Relaxed surfaces of GaS2Cd2As (P3m1)

Miller indices refer to the conventional cell with roughly a = 4.1 Å, c = 10.1 Å. A slab's termination, or an adsorbate's site, needn't be the most stable one. Unless it was free, the lattice is the bulk crystal's, which may come from another functional.

A (11-20) slab (6 As, 12 Cd, 6 Ga and 12 S atoms), relaxed in r2SCAN+rVV10:
36
Lattice="7.0266 0 0 0 10.1371 0 0 0 24.522" pbc="T T F"
S 3.53 2.297 6.991
S 5.88 5.839 6.967
As 1.08 9.572 7.006
Cd 5.631 3.501 7.575
Cd 0.941 7.066 7.623
Ga 3.226 0.172 7.735
Cd 2.394 3.283 9.032
Cd 4.757 6.729 9.052
Ga 0.097 0.015 9.163
S 2.405 5.77 9.218
S 0.049 2.368 9.271
As 4.787 9.353 9.287
S 3.559 2.348 11.152
S 5.915 5.787 11.178
As 1.227 9.394 11.223
Cd 5.911 3.298 11.35
Cd 1.253 6.763 11.308
Ga 3.57 10.131 11.29
Cd 2.398 3.298 13.172
Cd 4.766 6.763 13.214
Ga 0.057 10.131 13.232
S 2.402 5.787 13.344
As 4.74 9.394 13.299
S 0.046 2.348 13.37
As 1.274 9.353 15.235
S 3.562 2.368 15.251
S 5.918 5.77 15.304
Ga 3.611 0.015 15.359
Cd 5.907 3.283 15.49
Cd 1.243 6.729 15.47
Ga 6.739 0.172 16.787
Cd 2.118 3.501 16.947
Cd 4.454 7.066 16.899
S 0.016 2.297 17.531
As 4.594 9.572 17.516
S 2.366 5.839 17.555

A (01-14) slab (5 As, 10 Cd, 5 Ga and 10 S atoms), relaxed in r2SCAN+rVV10 with the first 6 atoms held:
30
Lattice="4.0568 0 0 0 17.3278 0 0 0 22.8378" pbc="T T F"
As 0 13.118 11.301
Cd 2.028 2.904 11.448
Cd 2.028 8.738 11.366
Ga 2.028 14.502 11.384
S 0 1.395 11.537
S 0 7.206 11.489
As 0 7.368 6.969
S 0 1.337 7.173
S 0 12.796 7.249
Ga 2.028 8.476 7.692
Cd 2.028 2.594 7.787
Cd 2.028 14.04 7.82
Cd 0 6.011 9.202
Cd 0 0.081 9.327
As 2.028 10.299 9.284
Ga 0 11.645 9.302
S 2.028 4.407 9.455
S 2.028 15.891 9.462
As 2.028 15.958 13.345
S 2.028 10.135 13.504
Cd 0 11.676 13.547
Ga 0 17.315 13.453
S 2.028 4.305 13.586
Cd 0 5.917 13.652
Ga 2.028 2.463 14.906
Cd 2.028 14.081 15.148
Cd 2.028 8.363 15.205
As 0 1.315 15.542
S 0 7.107 15.839
S 0 12.849 15.789

A (01-13) slab (5 As, 10 Cd, 5 Ga and 10 S atoms), relaxed in r2SCAN+rVV10 with the first 10 atoms held:
30
Lattice="4.0568 0 0 -2.0284 14.6236 0 0 0 25.9122" pbc="T T F"
S 2.028 4.186 11.292
Cd 0 5.691 11.416
S 2.028 9.946 12.061
Cd 0 11.48 12.155
As 0 1.201 12.706
Ga 2.028 2.56 12.983
S 0 6.718 13.728
Cd 2.028 8.224 13.851
S 0 12.478 14.496
Cd 2.028 14.012 14.591
S 2.028 4.713 7.083
As 2.028 10.817 7.641
Cd 0 5.824 7.847
Ga 0 11.787 8.537
S 0 1.505 8.725
Cd 2.028 2.955 8.882
Cd 2.028 9.078 9.578
S 0 7.494 9.699
As 0 13.361 10.384
Ga 0 0.087 10.462
As 2.028 3.814 15.105
Ga 0 5.137 15.448
S 2.028 9.286 16.19
Cd 0 10.845 16.393
Cd 2.028 1.777 16.603
S 0 0.414 17.091
Ga 2.028 7.31 17.286
As 0 6.082 17.74
Cd 2.028 12.912 18.353
S 0 11.627 18.798

A (11-21) slab (6 As, 12 Cd, 6 Ga and 12 S atoms), relaxed in r2SCAN+rVV10 with the first 14 atoms held:
36
Lattice="7.0266 0 0 3.5133 10.338 0 0 0 25.8007" pbc="T T F"
Cd 8.198 5.493 10.655
As 8.198 8.057 11.168
Ga 3.513 8.785 11.314
S 7.027 0.747 11.774
Cd 2.342 1.683 11.961
S 2.342 4.119 12.448
Cd 4.684 5.095 12.644
As 4.684 7.66 13.157
Ga 7.027 8.387 13.303
S 3.513 0.349 13.763
Cd 5.855 1.285 13.95
S 5.855 3.721 14.437
Cd 8.198 4.697 14.633
As 8.198 7.262 15.146
As 8.12 8.657 7.11
S 6.96 1.525 7.623
Ga 10.077 9.634 7.881
S 2.149 4.955 8.339
Cd 2.067 2.526 8.398
Cd 4.278 5.933 9.034
As 4.737 8.468 9.216
Ga 7.131 9.131 9.196
S 3.538 1.109 9.829
Cd 5.872 2.075 9.826
S 5.836 4.505 10.453
Ga 3.563 7.921 15.33
S 10.489 10.294 15.82
Cd 2.359 0.712 15.948
S 2.53 3.244 16.325
Cd 4.799 4.542 16.642
Ga 6.638 7.81 16.891
As 4.472 6.985 17.405
Cd 5.405 0.693 17.607
Cd 7.737 3.231 17.799
S 6.82 9.821 17.971
S 5.595 2.935 18.663
